Relaxed point defects in Pt2Ge5 (C2/c)

Each is one defect in a periodic cell, named by the atoms that it adds and removes. Nearby atoms may have rearranged, and its site needn't be the most stable one. Unless it was free, the lattice is the bulk crystal's, which may come from another functional.

One interstitial Ni atom (Ge50NiPt20), relaxed in r2SCAN with the lattice free:
71
Lattice="8.6338 3.1454 -5.9476 6.7008 -9.445 -0.0132 3.8661 -6.3019 -11.8824" pbc="T T T"
Ni 16.201 -8.996 -16.841
Ge 11.973 -3.527 -16.358
Pt 16.931 -11.164 -15.457
Ge 12.761 -7.057 -15.035
Ge 10.272 -5.566 -14.676
Pt 12.937 -11.005 -14.272
Pt 12.889 -4.696 -14.227
Ge 15.191 -11.811 -13.5
Ge 8.43 -8.647 -13.47
Ge 11.035 -9.137 -13.399
Ge 13.623 -8.682 -13.271
Ge 6.937 -5.499 -13.264
Ge 11.074 -2.893 -13.349
Pt 9.275 -10.966 -12.6
Pt 15.889 -7.862 -12.55
Pt 9.191 -4.691 -12.528
Ge 11.822 -11.81 -12.125
Ge 11.822 -5.553 -12.079
Ge 9.38 -13.404 -11.79
Ge 16.035 -10.215 -11.706
Ge 9.356 -7.047 -11.704
Pt 11.943 -7.92 -11.282
Pt 5.218 -4.719 -11.277
Ge 7.36 -9.919 -10.677
Ge 7.489 -3.928 -10.551
Ge 14.199 -7.114 -10.543
Ge 10.06 -9.798 -10.417
Ge 10.077 -3.462 -10.415
Ge 12.653 -10.243 -10.295
Ge 5.917 -7.003 -10.269
Ge 12.663 -3.95 -10.282
Pt 8.199 -7.857 -9.562
Pt 8.218 -1.617 -9.556
Ge 10.827 -7.088 -9.149
Ge 4.143 -3.931 -9.099
Ge 10.868 -0.78 -9.066
Ge 8.396 -11.884 -8.703
Ge 15.047 -8.708 -8.746
Ge 8.342 -5.515 -8.749
Pt 10.967 -11.01 -8.306
Pt 10.954 -4.732 -8.338
Ge 6.518 -8.673 -7.565
Ge 13.229 -5.562 -7.618
Ge 6.537 -2.369 -7.567
Ge 9.094 -9.149 -7.468
Ge 9.133 -2.835 -7.463
Ge 11.673 -8.681 -7.348
Ge 5.009 -5.509 -7.316
Ge 11.724 -2.487 -7.285
Pt 13.924 -7.866 -6.604
Pt 7.267 -4.691 -6.59
Ge 9.833 -5.598 -6.222
Ge 3.186 -2.41 -6.125
Ge 9.834 0.822 -6.143
Ge 7.385 -7.064 -5.784
Ge 7.359 -0.777 -5.766
Pt 9.997 -7.94 -5.347
Pt 3.293 -4.769 -5.299
Pt 9.873 -1.545 -5.34
Ge 12.24 -7.125 -4.599
Ge 5.573 -3.939 -4.607
Ge 8.142 -9.773 -4.499
Ge 8.146 -3.423 -4.488
Ge 10.685 -4.148 -4.351
Ge 4.016 -0.8 -4.333
Pt 6.306 -7.92 -3.645
Pt 6.272 -1.618 -3.611
Ge 8.901 -7.069 -3.203
Ge 6.439 -5.547 -2.843
Pt 2.309 -1.527 -2.344
Ge 7.202 -9.121 -1.537
